Relaxed structures from a DFT study of interstitial O in amorphous InGaZnO4

They can include metastable forms and reference structures, such as a clean host or a free molecule. Learned potentials proposed many of the starting structures, and made any amorphous part.

A periodic cell (Ga24In24O97Zn24), relaxed in r2SCAN:
169
Lattice="12.855 0 0 0 12.855 0 0 0 12.855" pbc="T T T"
O 5.458 7.514 0.193
O 11.288 8.666 0.325
O 0.862 7.749 0.369
O 8.265 7.491 0.469
In 2.87 7.928 0.453
O 3.003 9.999 0.549
Zn 4.755 10.831 0.897
In 7.947 11.561 0.938
O 0.875 3.997 0.988
O 0.246 11.012 1.013
Ga 5.867 0.781 1.122
Zn 11.26 10.47 1.13
Zn 8.021 3.38 1.17
Ga 6.671 8.569 1.273
Ga 10.347 1.039 1.444
In 5.144 5.768 1.368
Zn 0.753 0.448 1.464
In 11.721 4.165 1.454
O 11.162 6.088 1.499
Zn 2.498 3.084 1.606
O 9.936 2.877 1.717
Zn 12.38 7.5 1.709
O 4.395 1.737 1.825
Zn 9.403 6.688 1.889
O 6.665 4.54 2.013
O 6.12 12.043 2.038
O 7.053 1.91 2.119
O 3.474 6.894 2.123
O 2.336 12.235 2.083
O 7.913 9.783 2.208
O 11.871 0.54 2.307
O 5.269 9.462 2.269
O 9.13 12.786 2.317
O 3.802 4.288 2.649
In 1.4 10.523 2.752
O 1.641 1.838 2.91
O 6.287 7.034 2.864
O 10.618 10.522 3.005
In 5.568 3.053 3.124
O 0.317 8.58 3.148
In 3.348 0.65 3.35
O 8.944 5.246 3.304
O 9.956 7.844 3.414
Ga 3.007 5.674 3.486
Ga 9.16 9.474 3.505
Zn 7.986 0.881 3.57
O 11.846 3.826 3.582
Zn 4.656 8.145 3.567
O 1.234 6.062 3.749
In 6.239 10.789 3.71
Zn 10.007 3.07 3.842
Ga 7.163 5.64 3.756
O 2.753 9.344 3.834
Zn 11.003 12.338 3.809
Zn 11.819 9.453 4.184
In 0.139 1.906 4.347
Ga 1.685 7.882 4.304
O 0.033 11.207 4.33
O 4.37 12.024 4.473
O 10.999 1.389 4.641
O 4.482 1.995 4.631
O 8.404 2.431 4.649
Ga 0.057 4.936 4.625
O 6.264 4.336 4.809
O 3.545 6.923 4.784
O 7.047 12.521 4.802
In 9.877 6.326 4.868
O 8.12 9.904 4.959
O 5.402 9.381 5.084
Zn 3.685 10.379 5.237
O 1.034 3.577 5.363
O 7.815 6.739 5.371
O 11.808 6.022 5.581
O 11.002 8.93 5.82
O 10.134 11.928 5.829
In 5.401 0.47 5.85
O 0.844 0.655 5.92
Zn 4.732 3.595 5.869
Ga 0.636 11.724 5.996
O 1.228 8.075 6.069
Zn 8.198 11.581 6.087
In 6.993 8.554 6.212
In 7.745 3.123 6.437
O 2.238 10.942 6.408
Zn 10.632 0.907 6.464
O 9.427 4.89 6.493
O 3.447 4.734 6.584
Zn 12.309 7.708 6.661
Ga 10.75 10.472 6.781
In 3.934 6.769 6.922
O 5.776 2.304 6.96
Ga 1.876 3.844 7.01
Ga 7.894 5.877 7.144
Ga 2.016 9.316 7.186
O 5.988 6.911 7.279
O 8.788 1.333 7.38
O 3.86 8.997 7.414
O 12.405 11.012 7.378
O 7.849 0.135 7.527
Zn 11.316 5.202 7.522
O 7.069 10.268 7.545
O 11.773 1.848 7.655
O 4.641 12.668 7.668
O 0.563 4.851 7.792
Zn 0.81 1.184 7.859
O 2.453 2.307 7.859
O 7.356 4.363 8.115
O 8.349 7.414 8.071
O 11.51 7.032 8.205
In 5.095 10.697 8.233
O 9.772 10.083 8.271
In 4.405 1.87 8.571
O 2.869 6.79 8.709
O 1.196 9.096 8.765
Zn 6.71 7.329 9.127
In 10.031 8.081 9.133
Ga 11.378 2.664 9.222
Ga 8.212 10.667 9.158
O 0.989 12.583 9.228
Ga 8.497 1.025 9.282
O 11.108 4.479 9.34
In 1.169 5.907 9.448
In 12.691 10.543 9.516
Zn 2.752 12.106 9.666
In 3.056 8.614 9.806
O 3.752 10.552 9.816
O 6.882 1.695 9.862
O 4.744 3.502 9.909
O 6.469 11.207 9.894
O 9.767 2.142 9.958
O 8.961 12.237 10.03
In 6.81 3.856 10.138
O 5.355 8.238 10.134
O 0.008 2.146 10.183
O 4.045 0.692 10.305
O 8.296 9.174 10.38
O 11.315 9.101 10.508
O 6.662 5.957 10.612
O 1.912 4.43 10.731
O 11.826 12.003 10.845
Ga 11.167 5.5 10.888
O 12.676 6.576 10.894
In 6.029 0.051 10.987
Ga 0.288 0.444 10.958
O 9.754 6.699 10.988
Zn 6.354 9.576 11.07
O 0.989 9.687 11.234
Ga 3.583 3.938 11.27
Ga 5.042 6.754 11.379
O 3.212 7.283 11.388
Ga 10.142 12.295 11.47
O 1.959 12.364 11.681
Zn 9.768 2.804 11.795
Ga 12.637 8.296 11.774
In 0.627 3.256 11.909
Zn 8.162 5.988 11.94
O 8.137 3.959 12.046
In 9.564 8.782 12.042
Ga 3.261 0.778 12.067
O 11.34 4.048 12.093
O 4.613 5.073 12.278
O 2.942 2.544 12.401
O 10.125 0.978 12.479
O 7.213 0.407 12.646
O 0.332 1.289 12.638
Ga 1.558 10.78 12.58
O 9.695 10.941 12.704
O 4.655 12.657 12.728
O 6.562 10.104 12.843

A periodic cell (Ga24In24O97Zn24), relaxed in HSE06:
169
Lattice="12.855 0 0 0 12.855 0 0 0 12.855" pbc="T T T"
O 5.505 7.494 0.193
O 0.85 7.715 0.34
O 11.285 8.666 0.311
In 2.839 7.925 0.434
O 8.284 7.503 0.455
O 3.019 9.98 0.52
Zn 4.761 10.818 0.885
In 7.94 11.553 0.933
O 0.842 3.975 0.986
O 0.258 10.965 1.028
Ga 5.867 0.769 1.134
Zn 11.254 10.478 1.128
Zn 8.011 3.386 1.188
Ga 6.682 8.588 1.243
Ga 10.302 1.018 1.419
In 5.144 5.777 1.367
Zn 0.724 0.45 1.475
In 11.704 4.167 1.459
Zn 2.468 3.087 1.616
O 11.169 6.083 1.566
O 9.943 2.862 1.725
Zn 12.391 7.503 1.7
O 4.388 1.718 1.83
Zn 9.41 6.719 1.897
O 6.627 4.526 2.014
O 6.114 12.029 2.04
O 7.027 1.916 2.137
O 3.465 6.894 2.087
O 2.304 12.228 2.099
O 11.814 0.446 2.226
O 7.924 9.775 2.185
O 5.293 9.456 2.267
O 9.078 12.791 2.297
O 3.773 4.293 2.653
In 1.373 10.531 2.778
O 1.63 1.823 2.932
O 6.242 6.998 2.893
O 10.604 10.519 3.007
In 5.528 3.054 3.108
O 0.312 8.584 3.157
In 3.344 0.639 3.332
O 8.905 5.278 3.278
Ga 2.992 5.698 3.46
O 9.943 7.855 3.45
Ga 9.144 9.481 3.505
Zn 7.959 0.88 3.574
O 11.871 3.812 3.584
Zn 4.656 8.146 3.559
O 1.225 6.075 3.744
In 6.228 10.79 3.711
Ga 7.14 5.626 3.763
O 2.736 9.346 3.82
Zn 11.067 12.322 3.804
Zn 10.081 2.974 3.851
Zn 11.797 9.443 4.174
Ga 1.677 7.891 4.314
In 0.218 1.929 4.434
O 0.027 11.215 4.354
O 4.352 12.035 4.465
O 11.104 1.351 4.639
O 4.467 1.994 4.621
Ga 0.05 4.952 4.614
O 8.485 2.38 4.693
O 6.291 4.287 4.809
In 9.854 6.293 4.847
O 3.522 6.928 4.774
O 7.013 12.523 4.811
O 8.084 9.912 4.941
O 5.391 9.389 5.077
Zn 3.671 10.383 5.215
O 1.041 3.623 5.39
O 7.808 6.738 5.384
O 11.784 6.02 5.563
In 5.37 0.477 5.839
O 11.016 8.972 5.83
O 10.124 11.934 5.846
Zn 4.737 3.592 5.866
O 0.901 0.643 5.955
Ga 0.64 11.72 6.02
O 1.221 8.076 6.078
Zn 8.189 11.59 6.077
In 6.974 8.556 6.202
In 7.735 3.116 6.421
O 2.23 10.916 6.398
Zn 10.628 0.912 6.461
O 9.418 4.884 6.478
O 3.468 4.746 6.588
Zn 12.285 7.711 6.641
Ga 10.757 10.495 6.798
In 3.932 6.776 6.91
O 5.765 2.293 6.96
Ga 1.894 3.881 7.032
Ga 7.914 5.875 7.141
Ga 2.02 9.305 7.197
O 5.971 6.929 7.26
O 8.773 1.329 7.388
O 3.863 8.997 7.422
O 12.405 11.034 7.408
O 7.868 0.153 7.53
Zn 11.319 5.221 7.526
O 7.055 10.256 7.547
O 11.786 1.853 7.648
O 4.637 12.671 7.653
O 0.59 4.882 7.82
Zn 0.828 1.191 7.887
O 2.463 2.338 7.872
O 7.35 4.358 8.093
O 8.336 7.394 8.093
O 11.466 7.053 8.181
In 5.105 10.719 8.227
O 9.75 10.081 8.257
In 4.397 1.868 8.572
O 2.88 6.792 8.701
O 1.237 9.128 8.793
Zn 6.679 7.294 9.108
In 10.014 8.094 9.126
Ga 11.386 2.665 9.212
Ga 8.214 10.678 9.155
Ga 8.507 1.035 9.29
O 11.113 4.476 9.329
O 1.011 12.588 9.252
In 1.214 5.902 9.479
In 12.704 10.544 9.536
Zn 2.767 12.089 9.707
In 3.111 8.606 9.778
O 3.783 10.542 9.805
O 6.904 1.703 9.885
O 9.776 2.155 9.944
O 4.75 3.482 9.925
O 6.48 11.233 9.889
O 8.973 12.245 10.019
In 6.807 3.853 10.12
O 5.373 8.227 10.146
O 0.001 2.147 10.191
O 4.061 0.694 10.307
O 8.311 9.198 10.387
O 11.311 9.104 10.491
O 6.653 5.933 10.605
O 1.919 4.423 10.76
O 11.828 12.014 10.839
Ga 11.177 5.509 10.863
O 12.68 6.588 10.86
In 6.038 0.064 10.993
Ga 0.296 0.443 10.958
O 9.764 6.703 10.979
Zn 6.374 9.589 11.048
Ga 3.594 3.927 11.288
O 0.957 9.707 11.257
Ga 5.053 6.755 11.39
O 3.232 7.307 11.383
Ga 10.144 12.296 11.462
O 1.977 12.358 11.696
Zn 9.769 2.821 11.779
Ga 12.628 8.301 11.761
In 0.616 3.255 11.91
Zn 8.17 5.99 11.92
In 9.573 8.788 12.032
Ga 3.269 0.781 12.07
O 8.137 3.961 12.051
O 11.344 4.072 12.088
O 4.6 5.087 12.284
O 2.96 2.541 12.414
O 10.108 0.985 12.456
O 0.372 1.29 12.626
Ga 1.565 10.779 12.595
O 7.203 0.395 12.657
O 9.693 10.949 12.698
O 4.663 12.666 12.725
O 6.559 10.111 12.83

A periodic cell (Ga24In24O97Zn24, charge -1, net moment 1 μB), relaxed in r2SCAN:
169
Lattice="12.855 0 0 0 12.855 0 0 0 12.855" pbc="T T T"
O 6.596 10.101 0.023
O 5.441 7.535 0.177
O 11.294 8.689 0.331
O 0.884 7.802 0.375
In 2.901 7.958 0.431
O 8.267 7.521 0.479
O 3.019 10.029 0.522
Zn 4.774 10.854 0.871
O 0.874 4.007 0.995
O 0.252 11.039 1.019
In 7.954 11.58 0.959
Ga 5.858 0.807 1.112
Zn 8.018 3.41 1.145
Zn 11.264 10.491 1.138
In 5.129 5.785 1.337
Ga 6.667 8.568 1.304
Zn 0.748 0.454 1.479
Ga 10.346 1.059 1.467
In 11.719 4.178 1.463
O 11.173 6.107 1.509
Zn 2.488 3.072 1.599
O 9.929 2.896 1.726
Zn 12.399 7.513 1.7
O 4.373 1.747 1.821
Zn 9.411 6.713 1.882
O 6.663 4.578 1.958
O 6.11 12.074 2.033
O 7.029 1.956 2.096
O 3.475 6.918 2.117
O 2.34 12.242 2.097
O 5.243 9.49 2.255
O 7.88 9.825 2.278
O 9.12 12.821 2.347
O 11.868 0.568 2.354
O 3.772 4.305 2.589
O 6.31 7.093 2.824
In 1.409 10.53 2.76
O 1.626 1.839 2.918
O 10.606 10.53 3.011
In 5.536 3.09 3.103
O 0.319 8.591 3.146
O 8.937 5.25 3.278
In 3.342 0.66 3.365
O 9.924 7.847 3.434
Ga 3.009 5.678 3.472
Zn 4.622 8.167 3.538
Ga 9.152 9.486 3.545
Zn 7.967 0.972 3.554
O 11.835 3.85 3.586
Ga 7.148 5.657 3.706
O 1.231 6.066 3.736
In 6.221 10.819 3.697
O 2.753 9.348 3.85
Zn 11.005 12.355 3.839
Zn 9.97 3.115 3.856
Zn 11.821 9.464 4.183
In 0.108 1.917 4.349
Ga 1.682 7.881 4.305
O 0.036 11.21 4.324
O 4.363 12.002 4.481
O 4.484 1.989 4.631
O 8.314 2.542 4.633
Ga 0.059 4.946 4.63
O 10.954 1.458 4.674
O 6.087 4.459 4.669
O 3.535 6.921 4.775
O 7.046 12.587 4.769
In 9.864 6.297 4.867
O 5.413 9.388 5.048
O 8.137 9.927 5.026
O 1.044 3.583 5.348
Zn 3.687 10.356 5.29
O 7.817 6.699 5.36
O 11.797 6.029 5.576
O 10.999 8.938 5.81
O 10.239 11.946 5.79
In 5.376 0.453 5.852
O 0.844 0.652 5.9
Zn 4.815 3.605 5.888
Zn 8.331 11.723 5.932
Ga 0.618 11.721 6.001
O 1.195 8.073 6.057
In 6.961 8.491 6.133
O 2.209 10.929 6.42
Zn 10.597 0.995 6.514
O 9.44 4.858 6.504
In 7.91 2.96 6.591
O 3.478 4.71 6.594
Zn 12.284 7.709 6.661
Ga 10.737 10.464 6.792
In 3.947 6.75 6.919
O 5.818 2.262 6.955
Ga 1.891 3.846 6.997
Ga 7.857 5.815 7.159
Ga 1.997 9.292 7.189
O 6.01 6.817 7.26
O 3.836 8.967 7.339
O 8.836 1.266 7.394
O 12.395 11.007 7.388
Zn 11.291 5.21 7.53
O 7.454 11.757 7.615
O 11.842 1.9 7.653
O 4.554 12.659 7.657
Zn 0.833 1.183 7.844
O 2.466 2.308 7.85
O 0.571 4.855 7.766
O 6.838 9.559 7.941
O 7.376 4.29 8.129
O 8.418 7.256 8.138
O 11.55 7.03 8.234
O 9.749 10.043 8.256
In 5.131 10.724 8.267
In 4.418 1.88 8.555
O 2.865 6.778 8.702
O 1.177 9.067 8.77
Zn 6.73 7.546 9.051
In 10.036 8.077 9.145
Ga 8.177 10.707 9.107
Ga 8.594 1.071 9.196
Ga 11.436 2.687 9.23
O 0.986 12.589 9.222
O 11.161 4.5 9.366
In 1.136 5.927 9.426
In 12.698 10.554 9.518
Zn 2.77 12.142 9.605
O 6.947 1.696 9.811
In 3.06 8.601 9.792
O 3.697 10.548 9.754
O 4.758 3.494 9.909
O 9.847 2.139 9.985
O 6.43 11.189 9.985
O 8.945 12.28 10.021
In 6.82 3.876 10.145
O 0.056 2.155 10.198
O 5.338 8.252 10.159
O 4.076 0.698 10.285
O 8.318 9.199 10.398
O 11.327 9.114 10.511
O 6.675 5.988 10.585
O 1.902 4.451 10.719
O 11.816 12.026 10.841
Ga 11.183 5.516 10.92
O 12.693 6.592 10.923
In 6.1 0.093 10.97
Ga 0.293 0.451 10.97
O 9.78 6.715 11.028
Zn 6.384 9.568 11.101
Ga 3.574 3.956 11.244
O 0.986 9.72 11.235
Ga 5.059 6.757 11.35
O 3.208 7.273 11.378
Ga 10.125 12.33 11.459
O 1.965 12.393 11.674
Zn 9.779 2.813 11.802
Ga 12.645 8.322 11.776
In 0.641 3.263 11.92
Zn 8.151 6.029 11.91
Ga 3.287 0.791 12.031
O 8.15 3.975 12.03
In 9.569 8.814 12.045
O 11.351 4.058 12.113
O 4.621 5.075 12.25
O 2.936 2.552 12.373
O 10.13 0.992 12.504
Ga 1.563 10.809 12.577
O 7.233 0.435 12.665
O 0.313 1.294 12.659
O 9.702 10.976 12.718
O 4.679 12.684 12.708

A periodic cell (Ga24In24O97Zn24, charge -1, net moment 1 μB), relaxed in HSE06:
169
Lattice="12.855 0 0 0 12.855 0 0 0 12.855" pbc="T T T"
O 6.59 10.101 0.015
O 5.47 7.522 0.174
O 0.873 7.767 0.344
O 11.29 8.688 0.318
In 2.873 7.957 0.406
O 8.281 7.532 0.465
O 3.027 10.013 0.498
Zn 4.779 10.84 0.857
O 0.844 3.981 0.999
O 0.259 11.003 1.037
In 7.942 11.568 0.954
Ga 5.858 0.795 1.123
Zn 11.256 10.495 1.136
Zn 8.008 3.419 1.163
In 5.119 5.795 1.329
Ga 6.669 8.572 1.292
Zn 0.718 0.45 1.495
Ga 10.308 1.035 1.451
In 11.701 4.179 1.468
Zn 2.462 3.069 1.612
O 11.181 6.102 1.562
O 9.935 2.881 1.734
Zn 12.409 7.514 1.689
O 4.364 1.731 1.825
Zn 9.418 6.742 1.887
O 6.622 4.573 1.95
O 6.105 12.063 2.035
O 7.001 1.967 2.107
O 3.461 6.92 2.083
O 2.312 12.234 2.117
O 11.818 0.49 2.295
O 5.254 9.49 2.253
O 7.881 9.815 2.264
O 9.07 12.822 2.324
O 3.744 4.311 2.589
O 6.279 7.081 2.821
In 1.385 10.536 2.785
O 1.62 1.824 2.944
O 10.593 10.529 3.014
In 5.498 3.097 3.084
O 8.896 5.287 3.249
O 0.314 8.596 3.15
In 3.344 0.648 3.35
Ga 2.988 5.7 3.444
O 9.92 7.857 3.463
Zn 4.615 8.17 3.527
Ga 9.139 9.489 3.542
Zn 7.937 0.97 3.55
O 11.855 3.834 3.586
Ga 7.122 5.657 3.698
O 1.218 6.076 3.734
In 6.211 10.814 3.694
O 2.736 9.348 3.839
Zn 10.044 3.018 3.868
Zn 11.064 12.34 3.851
Zn 11.801 9.456 4.172
Ga 1.672 7.887 4.312
In 0.185 1.933 4.432
O 0.033 11.214 4.351
O 4.354 12.013 4.475
O 4.476 1.987 4.618
Ga 0.046 4.958 4.621
O 11.055 1.42 4.687
O 8.391 2.496 4.666
O 6.108 4.423 4.657
In 9.832 6.27 4.847
O 3.516 6.922 4.76
O 7.022 12.582 4.771
O 5.401 9.391 5.041
O 8.105 9.929 5.006
Zn 3.676 10.363 5.267
O 1.045 3.623 5.376
O 7.8 6.712 5.362
O 11.764 6.019 5.56
In 5.363 0.465 5.835
O 11.01 8.975 5.818
O 10.236 11.951 5.808
O 0.901 0.635 5.935
Zn 4.82 3.603 5.88
Zn 8.329 11.714 5.903
Ga 0.63 11.714 6.026
O 1.183 8.068 6.061
In 6.942 8.502 6.136
O 2.208 10.898 6.414
Zn 10.602 0.995 6.525
O 9.415 4.862 6.49
In 7.909 2.964 6.589
O 3.492 4.72 6.589
Zn 12.256 7.704 6.637
Ga 10.75 10.483 6.81
In 3.945 6.749 6.906
O 5.811 2.258 6.955
Ga 1.906 3.878 7.019
Ga 7.855 5.825 7.147
O 5.997 6.83 7.246
Ga 1.995 9.273 7.195
O 8.852 1.306 7.411
O 3.826 8.938 7.357
O 12.402 11.021 7.417
Zn 11.275 5.229 7.536
O 7.484 11.788 7.618
O 4.577 12.665 7.639
O 11.865 1.9 7.656
O 0.595 4.879 7.798
Zn 0.857 1.186 7.873
O 2.479 2.335 7.861
O 6.838 9.631 7.896
O 7.363 4.298 8.113
O 8.398 7.258 8.143
O 11.496 7.05 8.205
O 9.742 10.046 8.25
In 5.144 10.755 8.275
In 4.413 1.872 8.554
O 2.887 6.754 8.701
O 1.216 9.087 8.796
Zn 6.708 7.484 9.049
In 10.015 8.089 9.135
Ga 8.188 10.717 9.108
Ga 8.612 1.085 9.204
Ga 11.45 2.686 9.226
O 1.004 12.589 9.248
O 11.156 4.494 9.354
In 1.185 5.911 9.461
In 12.708 10.548 9.536
In 3.123 8.582 9.744
O 3.726 10.533 9.747
Zn 2.773 12.114 9.669
O 6.973 1.704 9.835
O 4.764 3.467 9.925
O 9.869 2.143 9.986
O 6.445 11.214 9.985
O 8.959 12.289 10.011
In 6.817 3.871 10.13
O 0.055 2.155 10.212
O 5.36 8.242 10.164
O 4.091 0.693 10.287
O 8.332 9.217 10.399
O 11.32 9.109 10.495
O 6.664 5.961 10.589
O 1.909 4.439 10.752
O 11.817 12.031 10.837
Ga 11.191 5.522 10.893
O 12.695 6.599 10.885
In 6.11 0.107 10.977
Ga 0.297 0.447 10.973
O 9.786 6.715 11.016
Zn 6.405 9.578 11.083
Ga 3.584 3.939 11.26
O 0.946 9.743 11.259
Ga 5.064 6.758 11.359
O 3.224 7.299 11.365
Ga 10.127 12.33 11.455
O 1.981 12.386 11.689
Zn 9.785 2.825 11.795
Ga 12.635 8.323 11.761
In 0.632 3.255 11.929
Zn 8.16 6.024 11.898
Ga 3.295 0.791 12.036
O 8.15 3.973 12.034
In 9.577 8.815 12.034
O 11.358 4.079 12.109
O 4.602 5.088 12.253
O 2.95 2.544 12.384
O 10.119 0.994 12.49
Ga 1.564 10.807 12.594
O 7.224 0.423 12.675
O 0.345 1.288 12.653
O 9.695 10.978 12.711
O 4.687 12.691 12.707

A periodic cell (Ga24In24O97Zn24, charge -2), relaxed in r2SCAN:
169
Lattice="12.855 0 0 0 12.855 0 0 0 12.855" pbc="T T T"
O 6.65 10.073 0.04
O 5.436 7.519 0.174
O 11.3 8.647 0.323
O 0.892 7.748 0.359
In 2.913 7.92 0.438
O 8.276 7.506 0.49
O 3.06 9.988 0.463
Zn 4.799 10.833 0.866
O 0.872 3.978 0.967
O 0.282 10.976 1.012
In 7.987 11.564 0.986
Ga 5.876 0.784 1.116
Zn 8.032 3.371 1.121
Zn 11.284 10.453 1.147
In 5.145 5.763 1.338
Ga 6.676 8.548 1.318
In 11.715 4.165 1.438
Zn 0.773 0.422 1.468
Ga 10.372 1.049 1.506
O 11.179 6.094 1.544
Zn 2.498 3.048 1.572
O 9.939 2.885 1.743
Zn 12.415 7.492 1.7
O 4.394 1.719 1.827
Zn 9.422 6.724 1.904
O 6.687 4.558 1.95
O 7.045 1.935 2.099
O 3.485 6.894 2.126
O 6.145 12.064 2.052
O 2.358 12.207 2.097
O 5.246 9.481 2.249
O 7.875 9.819 2.343
O 11.903 0.523 2.358
O 9.146 12.808 2.39
O 3.779 4.28 2.583
O 6.313 7.077 2.807
In 1.41 10.514 2.783
O 1.646 1.82 2.896
O 10.626 10.506 3.023
In 5.559 3.074 3.105
O 0.33 8.567 3.148
O 8.948 5.265 3.295
In 3.354 0.638 3.364
Ga 3.018 5.651 3.476
O 9.921 7.862 3.465
Zn 4.632 8.158 3.539
Zn 7.978 0.958 3.581
O 11.86 3.837 3.568
Ga 9.159 9.509 3.61
Ga 7.157 5.657 3.712
O 1.24 6.042 3.738
In 6.244 10.816 3.715
Zn 9.975 3.127 3.838
Zn 10.992 12.335 3.849
O 2.761 9.33 3.862
Zn 11.83 9.428 4.201
In 0.128 1.903 4.327
Ga 1.694 7.856 4.312
O 0.043 11.178 4.335
O 4.367 11.98 4.492
O 10.969 1.464 4.628
O 4.482 1.984 4.626
O 8.294 2.578 4.58
Ga 0.063 4.927 4.635
O 6.074 4.468 4.665
O 3.537 6.902 4.772
O 7.063 12.575 4.819
In 9.859 6.316 4.897
O 5.448 9.366 5.024
O 8.185 9.982 5.114
O 1.06 3.567 5.35
O 7.795 6.721 5.347
Zn 3.707 10.319 5.321
O 11.796 5.991 5.597
O 11.019 8.92 5.84
O 10.248 11.961 5.788
In 5.371 0.451 5.852
O 0.892 0.636 5.864
Zn 4.812 3.598 5.898
Ga 0.617 11.713 6.006
O 1.181 8.051 6.056
Zn 8.31 11.802 6.101
In 6.991 8.52 6.164
O 2.201 10.915 6.43
Zn 10.661 1.025 6.472
In 7.927 3.041 6.545
O 9.399 4.891 6.499
O 3.474 4.709 6.604
Zn 12.287 7.67 6.707
Ga 10.719 10.469 6.79
O 5.837 2.257 6.933
In 3.945 6.75 6.921
Ga 1.902 3.808 7.009
Ga 7.801 5.846 7.161
O 3.828 8.959 7.236
Ga 1.987 9.273 7.191
O 5.997 6.832 7.263
O 9.084 1.621 7.401
O 12.38 11.021 7.39
Zn 11.26 5.151 7.547
O 11.941 1.892 7.616
O 4.612 12.61 7.659
Zn 0.892 1.17 7.832
O 2.537 2.277 7.843
O 0.577 4.807 7.792
O 6.836 9.592 7.938
O 7.82 12.182 7.892
O 7.311 4.322 8.105
O 8.402 7.286 8.11
O 11.508 6.968 8.249
O 9.762 10.036 8.275
In 5.088 10.643 8.276
In 4.513 1.84 8.579
O 2.843 6.812 8.7
O 1.113 9.028 8.74
Ga 8.516 0.82 8.977
Zn 6.718 7.628 9.039
In 10.015 8.066 9.146
Ga 8.134 10.718 9.075
Ga 11.348 2.548 9.196
O 0.989 12.572 9.222
O 11.038 4.378 9.345
In 1.172 5.867 9.442
In 12.676 10.533 9.509
Zn 2.785 12.158 9.598
O 6.937 1.652 9.721
O 3.596 10.497 9.686
O 4.781 3.468 9.927
In 2.941 8.587 9.883
O 9.851 1.831 9.98
O 6.347 11.132 9.988
In 6.854 3.835 10.117
O 0.006 2.119 10.199
O 5.298 8.241 10.182
O 8.822 12.192 10.222
O 4.109 0.655 10.289
O 8.305 9.15 10.393
O 11.338 9.074 10.515
O 6.674 5.957 10.598
O 1.925 4.385 10.718
Ga 11.155 5.445 10.865
O 12.681 6.516 10.906
O 11.823 11.982 10.864
In 6.204 0.064 10.956
Ga 0.294 0.421 10.961
O 9.783 6.677 11.018
Zn 6.388 9.536 11.119
O 1.021 9.644 11.216
Ga 3.598 3.903 11.265
Ga 5.062 6.727 11.342
O 3.187 7.197 11.39
Ga 10.124 12.333 11.48
Zn 9.765 2.712 11.708
O 1.984 12.349 11.67
Ga 12.636 8.258 11.766
In 0.617 3.225 11.898
Zn 8.155 6.007 11.896
Ga 3.322 0.738 12.028
O 8.174 3.92 11.997
In 9.563 8.814 12.045
O 11.328 4.011 12.094
O 4.617 5.049 12.268
O 2.964 2.498 12.384
O 10.171 0.969 12.556
Ga 1.581 10.76 12.559
O 7.26 0.429 12.69
O 0.346 1.257 12.65
O 4.717 12.641 12.712
O 9.736 10.95 12.768
